Relaxed structures: R-3m PtCoO2(0001) on P3221 SiO2(10-11)

5 cells of PtCoO2(0001) on 1 of SiO2(10-11), with [10-10] along [1-210]; the film is strained by −0.1% and −2.8% in the plane and +0.7% along its normal. The learned potential PET-MAD placed the film on the substrate, for up to three pairs of terminations. DFT then relaxed up to 6 Å on each side of the interface, with the rest of the substrate held and the rest of the film rigid, and the same atoms of each slab alone.

The interface (10 Co, 56 O, 10 Pt and 18 Si atoms), relaxed in r2SCAN+rVV10:
94
Lattice="4.874 0 0 -2.437 6.8404 0 0 0 43.2" pbc="T T F"
O 3.217 0.142 6.506
O -1.694 5.485 6.653
Si 2.142 6.693 7.116
O 1.702 3.316 7.238
Si 2.88 4.304 7.696
O 0.51 1.047 7.85
Si 0.67 2.579 8.243
O -0.741 3.442 8.26
O 1.983 5.482 8.695
O 1.455 2.608 9.693
O 3.413 0.697 10.064
Si 1.172 5.924 10.085
O -0.284 5.261 10.286
Si 2.519 1.904 10.703
O 3.544 3.045 11.282
O 2.13 5.372 11.261
Si -1.305 4.657 11.408
O 1.675 1.264 11.918
O -0.762 5.041 12.877
Si 1.132 1.648 13.387
O 1.107 3.26 13.513
O -0.345 1.033 13.582
Si 0.173 4.455 14.058
O 2.092 1.036 14.535
O 1.107 5.65 14.603
Si 3.569 0.421 14.73
O -0.762 3.869 15.24
O 4.112 0.805 16.198
Si -1.305 4.253 16.708
O -1.33 5.864 16.835
O 2.092 3.638 16.903
Si 0.173 0.219 17.38
O 1.107 1.414 17.925
O -0.345 3.641 17.857
Si 1.132 3.026 18.052
O 1.675 6.474 18.561
O 1.675 3.41 19.52
Si 1.082 6.733 20.037
O -0.333 5.95 20.096
O 3.3 1.47 20.31
Si 2.433 2.741 20.784
O 2.125 6.167 21.142
Si -1.295 5.488 21.312
O 3.425 3.876 21.371
O 1.312 2.303 21.866
O -0.557 5.969 22.661
Si 0.7 2.449 23.349
O 4.063 1.857 23.431
O 0.792 3.992 23.835
Si -0.112 5.331 24.081
O 1.584 1.516 24.362
Si 3.193 1.375 24.733
O 0.886 6.497 24.778
O -1.419 5.033 24.924
Pt 3.516 2.152 26.799
Pt 1.07 0.892 26.886
Pt 1.097 3.584 26.877
Pt -1.361 4.933 26.898
Pt 1.053 6.29 26.895
O 1.08 0.842 28.894
O 3.526 2.23 28.94
O 1.08 3.57 28.933
O -1.355 4.927 28.904
O 1.089 6.296 28.879
Co 4.342 0.844 29.884
Co 1.917 2.209 29.896
Co -0.532 3.575 29.907
Co 1.913 4.94 29.889
Co -0.528 6.305 29.874
O 2.738 0.831 30.871
O 0.295 2.198 30.876
O 2.729 3.576 30.885
O 0.301 4.955 30.874
O -2.132 6.311 30.866
Pt 2.73 0.838 32.884
Pt 0.293 2.206 32.884
Pt 2.73 3.574 32.884
Pt 0.293 4.942 32.884
Pt -2.144 6.31 32.884
O 2.723 0.838 34.854
O 0.286 2.206 34.854
O 2.723 3.574 34.854
O 0.286 4.942 34.854
O -2.151 6.31 34.854
Co 1.113 0.838 35.871
Co 3.551 2.206 35.871
Co 1.113 3.574 35.871
Co -1.323 4.942 35.871
Co 1.114 6.31 35.871
O 4.371 0.839 36.759
O 1.934 2.207 36.759
O -0.503 3.575 36.759
O 1.934 4.943 36.759
O -0.503 6.311 36.759

The slab of P3221 SiO2(10-11) alone (36 O and 18 Si atoms), relaxed in r2SCAN+rVV10:
54
Lattice="4.874 0 0 -2.437 6.8404 0 0 0 33.6" pbc="T T F"
O 3.217 0.142 7.041
O -1.694 5.485 7.188
Si 2.142 6.693 7.651
O 1.702 3.316 7.773
Si 2.88 4.304 8.231
O 0.51 1.047 8.385
Si 0.67 2.579 8.778
O -0.741 3.442 8.795
O 1.983 5.482 9.229
O 1.455 2.608 10.227
O 3.413 0.697 10.599
Si 1.172 5.924 10.62
O -0.284 5.261 10.821
Si 2.519 1.904 11.238
O 3.544 3.045 11.817
O 2.13 5.372 11.796
Si -1.305 4.657 11.943
O 1.675 1.264 12.453
O -0.762 5.041 13.412
Si 1.132 1.648 13.921
O 1.107 3.26 14.048
O -0.345 1.033 14.117
Si 0.173 4.455 14.593
O 2.092 1.036 15.07
O 1.107 5.65 15.138
Si 3.569 0.421 15.265
O -0.762 3.869 15.775
O 4.112 0.805 16.733
Si -1.305 4.253 17.243
O 2.092 3.638 17.438
O -1.33 5.864 17.37
Si 0.173 0.219 17.915
O -0.345 3.641 18.391
O 1.107 1.414 18.46
Si 1.132 3.026 18.586
O 1.675 6.474 19.096
O 1.675 3.41 20.055
O -0.289 5.797 20.594
Si 1.07 6.689 20.568
O 3.194 1.409 20.897
Si 2.337 2.707 21.363
O 2.17 6.155 21.635
Si -1.266 5.446 21.839
O 3.323 3.845 22.009
O 1.174 2.217 22.391
O -0.462 6.071 23.102
O 4.022 1.041 23.78
Si 0.513 1.94 23.865
Si 2.744 0.138 24.241
O 0.292 3.383 24.543
O 1.606 1.156 24.762
O 0.699 5.851 25.335
Si -0.191 4.514 25.566
O -1.416 4.392 26.445

The strained slab of R-3m PtCoO2(0001) alone (10 Co, 20 O and 10 Pt atoms), relaxed in r2SCAN+rVV10:
40
Lattice="4.874 0 0 -2.437 6.8404 0 0 0 23.04" pbc="T T F"
Pt 1.067 0.885 6.592
Pt 3.504 2.253 6.592
Pt 1.067 3.622 6.592
Pt -1.37 4.99 6.592
Pt 1.067 6.358 6.592
O 1.061 0.882 8.637
O 3.498 2.251 8.637
O 1.061 3.619 8.637
O -1.376 4.987 8.637
O 1.061 6.355 8.637
Co 4.324 0.883 9.618
Co 1.887 2.251 9.618
Co -0.55 3.619 9.618
Co 1.887 4.987 9.618
Co -0.55 6.355 9.618
O 2.712 0.882 10.609
O 0.276 2.251 10.609
O 2.713 3.619 10.609
O 0.276 4.987 10.609
O -2.161 6.355 10.609
Pt 2.708 0.882 12.617
Pt 0.271 2.25 12.617
Pt 2.708 3.618 12.617
Pt 0.271 4.986 12.617
Pt -2.167 6.354 12.617
O 2.7 0.882 14.587
O 0.263 2.25 14.587
O 2.7 3.618 14.587
O 0.263 4.986 14.587
O -2.174 6.354 14.587
Co 1.091 0.882 15.604
Co 3.528 2.25 15.604
Co 1.091 3.618 15.604
Co -1.346 4.986 15.604
Co 1.091 6.354 15.604
O 4.348 0.883 16.492
O 1.911 2.251 16.492
O -0.526 3.619 16.492
O 1.911 4.987 16.492
O -0.526 6.355 16.492

The interface (10 Co, 56 O, 10 Pt and 18 Si atoms), relaxed in r2SCAN+rVV10:
94
Lattice="4.874 0 0 -2.437 6.8404 0 0 0 44.8" pbc="T T F"
O -0.618 2.595 6.887
Si 3.633 3.105 8.18
O -1.223 4.836 8.379
O 2.072 2.795 8.567
Si -1.845 5.871 9.342
O 1.151 0.482 9.438
Si 1.095 2.146 9.629
O -0.416 2.668 9.575
O 1.733 5.514 10.184
O 1.631 2.411 11.136
Si 1.123 5.906 11.658
O 3.544 0.659 11.761
O -0.387 5.304 11.753
Si 2.595 1.862 12.287
O 3.544 3.045 12.833
O 2.075 5.252 12.774
Si -1.305 4.657 12.959
O 1.675 1.264 13.469
O -0.762 5.041 14.428
Si 1.132 1.648 14.938
O -0.345 1.033 15.133
O 1.107 3.26 15.064
Si 0.173 4.455 15.609
O 2.092 1.036 16.086
O 1.107 5.65 16.154
Si 3.569 0.421 16.281
O -0.762 3.869 16.791
O 4.112 0.805 17.749
Si -1.305 4.253 18.259
O -1.33 5.864 18.386
O 2.092 3.638 18.454
Si 0.173 0.219 18.931
O -0.345 3.641 19.407
O 1.107 1.414 19.476
Si 1.132 3.026 19.602
O 1.675 6.474 20.112
O 1.675 3.41 21.071
Si 3.589 0.046 21.584
O 3.541 1.66 21.602
O -0.336 6.33 21.844
Si 2.653 2.852 22.239
O -1.254 4.049 22.733
O 2.096 6.208 22.708
Si -1.286 5.646 22.954
O 1.778 2.331 23.486
O -0.5 1.668 24.118
O -0.793 5.982 24.47
Si 0.785 2.535 24.799
O 0.941 4.152 25.055
Si 3.465 1.364 25.431
Si 0.097 5.397 25.728
O 1.879 1.654 25.827
O 1.308 6.645 25.898
O -0.502 2.482 26.194
Pt -0.6 5.365 27.892
Pt 1.773 1.357 28.031
Pt 1.855 4.045 28.027
Pt 1.738 6.731 28.033
Pt -0.614 2.66 28.147
O 1.77 1.296 30.021
O 1.789 6.758 30.026
O -0.671 2.685 30.106
O 1.769 4.036 30.113
O -0.677 5.394 30.07
Co 0.161 1.296 31.037
Co 0.159 6.762 31.026
Co 2.591 2.666 31.058
Co 0.154 4.046 31.07
Co 2.605 5.402 31.053
O 3.429 1.287 32.025
O 0.979 2.655 32.035
O 3.41 4.034 32.046
O 0.983 5.418 32.033
O -1.439 6.776 32.024
Pt 3.417 1.297 34.042
Pt 0.98 2.665 34.042
Pt 3.417 4.033 34.042
Pt 0.98 5.401 34.042
Pt -1.457 6.769 34.042
O 3.409 1.297 36.012
O 0.972 2.665 36.012
O 3.409 4.033 36.012
O 0.972 5.401 36.012
O -1.465 6.769 36.012
Co 1.8 1.297 37.029
Co -0.637 2.665 37.029
Co 1.8 4.033 37.029
Co -0.637 5.401 37.029
Co 1.8 6.769 37.029
O 0.183 1.298 37.917
O 2.62 2.666 37.917
O 0.183 4.034 37.917
O 2.62 5.402 37.917
O 0.183 6.77 37.917

The slab of P3221 SiO2(10-11) alone (36 O and 18 Si atoms), relaxed in r2SCAN+rVV10:
54
Lattice="4.874 0 0 -2.437 6.8404 0 0 0 33.6" pbc="T T F"
O -0.618 2.595 7.064
Si 3.633 3.105 8.357
O -1.223 4.836 8.556
O 2.072 2.795 8.744
Si -1.845 5.871 9.519
O 1.151 0.482 9.615
Si 1.095 2.146 9.806
O -0.416 2.668 9.752
O 1.733 5.514 10.361
O 1.631 2.411 11.313
Si 1.123 5.906 11.835
O 3.544 0.659 11.938
O -0.387 5.304 11.93
Si 2.595 1.862 12.464
O 3.544 3.045 13.01
O 2.075 5.252 12.951
Si -1.305 4.657 13.136
O 1.675 1.264 13.646
O -0.762 5.041 14.605
Si 1.132 1.648 15.115
O 1.107 3.26 15.241
O -0.345 1.033 15.31
Si 0.173 4.455 15.786
O 2.092 1.036 16.263
O 1.107 5.65 16.331
Si 3.569 0.421 16.458
O -0.762 3.869 16.968
O 4.112 0.805 17.926
Si -1.305 4.253 18.436
O 2.092 3.638 18.631
O -1.33 5.864 18.563
Si 0.173 0.219 19.108
O -0.345 3.641 19.584
O 1.107 1.414 19.653
Si 1.132 3.026 19.779
O 1.675 6.474 20.289
O 1.675 3.41 21.248
Si 3.487 0.197 21.66
O 3.681 1.774 21.666
O -0.498 6.596 21.807
Si 2.751 2.926 22.371
O -1.25 4.268 22.629
Si -1.328 5.809 22.952
O 1.894 6.305 23.015
O 2.061 2.327 23.634
O -0.184 2.146 24.29
O -0.573 6.156 24.333
Si 0.976 5.913 24.735
O 1.388 4.422 24.903
Si 1.211 2.748 25.095
O 3.985 0.128 25.744
Si 3.963 1.808 25.722
O 2.474 2.227 26.012
O 0.209 2.612 26.532
